Crystal record: Lu3IrO (R-3c)

This crystal was built from Sc3IrO (C2/c; itself a constructed crystal) by replacing Sc by Lu.

How was it computed?
The geometry is from r2SCAN (VASP, 520 eV cutoff) under symmetry constraints. Values from PBEsol (VASP) and the machine-learned potential SevenNet-0 follow a separate relaxation.

Computing times, on virtual CPUs of a shared Intel Xeon server
Method | k-points | One run
r2SCAN (VASP) | 6×6×6 | not given
r2SCAN (GPAW) | 6×6×6 | 12 min on 8 CPUs
PBEsol (VASP) | 6×6×6 | not given
OFR2 (VASP) | 6×6×6 | not given
SevenNet-0 | n/a | under 1 s on 1 CPU
One run is the wall time to compute the 10-atom cell from scratch, at fixed geometry with those k-points, plus any analysis of its bands, orbitals and charges, which differs between methods.

The density of states is a broadened average over interpolated bands, and can be 20% or more from the value at the Fermi level itself.

Where are the atoms?
The crystal is trigonal (R-3c). Its primitive cell in fractional coordinates:
a, b, c = 6.37, 6.37, 6.37 Å; α, β, γ = 119.02°, 119.02°, 60.98°
O 0 0.5 0
O 0.5 0 0.5
Lu 0.3359 0.6641 0.25
Lu 0.6641 0.3359 0.75
Lu 0.1641 0.25 0.6641
Lu 0.8359 0.75 0.3359
Lu 0.75 0.8359 0.8359
Lu 0.25 0.1641 0.1641
Ir 0.75 0.25 0.25
Ir 0.25 0.75 0.75

What is known of its stability?
At 0 K, SevenNet-0 finds it unstable, with imaginary vibration at the zone centre (down to 27i cm⁻¹).

What does the calculation predict?
Formation energy (eV/atom): r2SCAN gives −1.729, PBEsol gives −1.582, SevenNet-0 gives −1.519
Volume per atom (Å³): r2SCAN gives 18.68, PBEsol gives 18.21, SevenNet-0 gives 18.55
Density of states at E_F (states/eV per atom): r2SCAN gives 0.83, PBEsol gives 0.85

It has no band gap in r2SCAN.